Relaxed crystal structures

LuCu3Fe4O12 (Im-3), relaxed in PBE:
{"group": "Im-3", "cell": {"a": 7.256}, "sites": [["Lu", "2a", 0, 0, 0], ["Cu", "6b", 0, 0.5, 0.5], ["Fe", "8c", 0.25, 0.25, 0.25], ["O", "24g", 0, 0.1761, 0.2992]]}

La2FeRhO6 (P21/c), relaxed in PBE:
{"group": "P2_1/n", "cell": {"a": 5.562, "b": 5.7, "c": 7.904, "beta": 90.05}, "sites": [["La", "4e", 0.9889, 0.051, 0.2499], ["Fe", "2c", 0, 0.5, 0], ["Rh", "2b", 0.5, 0, 0], ["O", "4e", 0.7078, 0.2954, 0.0444], ["O", "4e", 0.2027, 0.2099, 0.9546], ["O", "4e", 0.0837, 0.48, 0.2464]]}

Ba4Fe3ZrO12 (Im-3), relaxed in PBE:
{"group": "Im-3", "cell": {"a": 8.115}, "sites": [["Ba", "8c", 0.25, 0.25, 0.25], ["Zr", "2a", 0, 0, 0], ["Fe", "6b", 0, 0.5, 0.5], ["O", "12d", 0.2599, 0, 0], ["O", "12e", 0.2238, 0, 0.5]]}

Sr4Fe3ZrO12 (Im-3), relaxed in PBE:
{"group": "Im-3", "cell": {"a": 7.918}, "sites": [["Sr", "8c", 0.25, 0.25, 0.25], ["Zr", "2a", 0, 0, 0], ["Fe", "6b", 0, 0.5, 0.5], ["O", "12d", 0.2607, 0, 0], ["O", "12e", 0.2308, 0, 0.5]]}

Sr4Fe3SnO12 (Im-3), relaxed in PBE:
{"group": "Im-3", "cell": {"a": 7.89}, "sites": [["Sr", "8c", 0.25, 0.25, 0.25], ["Sn", "2a", 0, 0, 0], ["Fe", "6b", 0, 0.5, 0.5], ["O", "12d", 0.2593, 0, 0], ["O", "12e", 0.2333, 0, 0.5]]}

Sr4PbFe3O12 (Im-3), relaxed in PBE:
{"group": "Im-3", "cell": {"a": 7.979}, "sites": [["Sr", "8c", 0.25, 0.25, 0.25], ["Pb", "2a", 0, 0, 0], ["Fe", "6b", 0, 0.5, 0.5], ["O", "12d", 0.2668, 0, 0], ["O", "12e", 0.2333, 0, 0.5]]}

Ba4Fe3GeO12 (Im-3), relaxed in PBE:
{"group": "Im-3", "cell": {"a": 7.977}, "sites": [["Ba", "8c", 0.25, 0.25, 0.25], ["Ge", "2a", 0, 0, 0], ["Fe", "6b", 0, 0.5, 0.5], ["O", "12d", 0.248, 0, 0], ["O", "12e", 0.2292, 0, 0.5]]}

Ba4MnFe3O12 (Im-3), relaxed in PBE:
{"group": "Im-3", "cell": {"a": 7.936}, "sites": [["Ba", "8c", 0.25, 0.25, 0.25], ["Mn", "2a", 0, 0, 0], ["Fe", "6b", 0, 0.5, 0.5], ["O", "12d", 0.2467, 0, 0], ["O", "12e", 0.2311, 0, 0.5]]}

Sr4Fe3PtO12 (Im-3m), relaxed in PBE:
{"group": "Im-3m", "cell": {"a": 7.794}, "sites": [["Sr", "8c", 0.25, 0.25, 0.25], ["Fe", "6b", 0, 0.5, 0.5], ["Pt", "2a", 0, 0, 0], ["O", "12d", 0.25, 0, 0.5], ["O", "12e", 0.2571, 0, 0]]}

Ba4Fe3PtO12 (Im-3), relaxed in PBE:
{"group": "Im-3", "cell": {"a": 8}, "sites": [["Ba", "8c", 0.25, 0.25, 0.25], ["Pt", "2a", 0, 0, 0], ["Fe", "6b", 0, 0.5, 0.5], ["O", "12d", 0.2566, 0, 0], ["O", "12e", 0.235, 0, 0.5]]}

FeTiO3 (R-3), relaxed in PBE:
{"group": "R-3", "cell": {"a": 5.081, "c": 14.077}, "sites": [["Fe", "6c", 0, 0, 0.3511], ["Ti", "6c", 0, 0, 0.1477], ["O", "18f", 0.3175, 0.0153, 0.2463]]}
